Relaxed surfaces of CeNi2Cu2Al (Cmmm)

Miller indices refer to the conventional cell with roughly a = 5.1 Å, b = 8.5 Å, c = 4.1 Å. A slab's termination, or an adsorbate's site, needn't be the most stable one. Unless it was free, the lattice is the bulk crystal's, which may come from another functional.

A (110) slab with H added as an adsorbate (Al4Ce4Cu8HNi8, net moment 2.2 μB), relaxed in RPBE with the first 12 atoms held:
25
Lattice="4.1579 5.0718 0 -4.1579 5.0718 0 0 0 22.9872" pbc="T T F"
Ni 0 0.274 7.019
Ni 0 5.346 7.019
Al -2.079 6.656 7.186
Al 2.079 6.656 7.186
Cu -2.079 4.087 7.315
Cu 2.079 4.087 7.315
Ni 0 2.76 7.916
Ni 0 7.832 7.916
Ce 0 0.225 9.491
Cu -2.079 2.761 9.491
Cu 2.079 2.761 9.491
Ce 0 5.297 9.491
Ni -0.007 2.76 11.042
Ni 0.007 7.832 11.042
Al 2.079 3.964 11.717
Cu -2.079 6.511 11.669
Cu 2.079 6.525 11.702
Al -2.079 3.97 11.797
Ni -0.006 0.122 12.379
Ni 0.006 5.194 12.379
Ce 0.074 2.578 13.89
Cu 2.079 5.238 13.883
Cu -2.079 5.277 13.928
Ce -0.074 7.649 13.89
H -2.079 6.592 14.962

A (110) slab with H added as an adsorbate (Al4Ce4Cu8HNi8, net moment 2.4 μB), relaxed in RPBE with the first 12 atoms held:
25
Lattice="4.1579 5.0718 0 -4.1579 5.0718 0 0 0 22.9872" pbc="T T F"
Ni 0 0.274 7.019
Ni 0 5.346 7.019
Al -2.079 6.656 7.186
Al 2.079 6.656 7.186
Cu -2.079 4.087 7.315
Cu 2.079 4.087 7.315
Ni 0 2.76 7.916
Ni 0 7.832 7.916
Ce 0 0.225 9.491
Cu -2.079 2.761 9.491
Cu 2.079 2.761 9.491
Ce 0 5.297 9.491
Ni -0.009 2.755 11.042
Ni 0.009 7.826 11.041
Al -2.079 3.973 11.716
Al 2.079 4 11.67
Cu -2.079 6.543 11.73
Cu 2.079 6.534 11.838
Ni 0.007 0.144 12.385
Ni -0.007 5.216 12.386
Ce 0.077 2.721 13.901
Cu 2.079 5.102 13.94
Cu -2.079 5.17 13.896
Ce -0.076 7.794 13.9
H 2.079 3.789 14.984

A (110) slab with OH added as an adsorbate (Al4Ce4Cu8HNi8O, net moment 2.2 μB), relaxed in RPBE with the first 12 atoms held:
26
Lattice="4.1579 5.0718 0 -4.1579 5.0718 0 0 0 22.9872" pbc="T T F"
Ni 0 0.274 7.019
Ni 0 5.346 7.019
Al -2.079 6.656 7.186
Al 2.079 6.656 7.186
Cu -2.079 4.087 7.315
Cu 2.079 4.087 7.315
Ni 0 2.76 7.916
Ni 0 7.832 7.916
Ce 0 0.225 9.491
Cu -2.079 2.761 9.491
Cu 2.079 2.761 9.491
Ce 0 5.297 9.491
Ni 0.003 2.761 11.045
Ni -0.003 7.833 11.045
Al -2.079 3.965 11.709
Al 2.079 3.974 11.733
Cu -2.079 6.514 11.72
Cu 2.079 6.525 11.676
Ni 0 0.125 12.412
Ni 0 5.196 12.412
Cu -2.079 5.04 13.888
Cu 2.079 5.372 13.869
Ce 0.112 2.638 13.969
Ce -0.112 7.71 13.969
O -2.079 7.398 15.335
H -2.078 6.832 16.126

A (110) slab with OH added as an adsorbate (Al4Ce4Cu8HNi8O, net moment 2.2 μB), relaxed in RPBE with the first 12 atoms held:
26
Lattice="4.1579 5.0718 0 -4.1579 5.0718 0 0 0 22.9872" pbc="T T F"
Ni 0 0.274 7.019
Ni 0 5.346 7.019
Al -2.079 6.656 7.186
Al 2.079 6.656 7.186
Cu -2.079 4.087 7.315
Cu 2.079 4.087 7.315
Ni 0 2.76 7.916
Ni 0 7.832 7.916
Ce 0 0.225 9.491
Cu -2.079 2.761 9.491
Cu 2.079 2.761 9.491
Ce 0 5.297 9.491
Ni 0.004 2.76 11.042
Ni -0.004 7.832 11.042
Al -2.079 3.965 11.697
Al 2.079 3.982 11.722
Cu 2.079 6.524 11.677
Cu -2.079 6.522 11.752
Ni 0.002 0.121 12.421
Ni -0.002 5.192 12.422
Cu -2.081 5.008 13.89
Cu 2.08 5.394 13.877
Ce 0.114 2.657 13.975
Ce -0.114 7.727 13.976
O 2.079 2.647 15.373
H 2.079 3.145 16.209
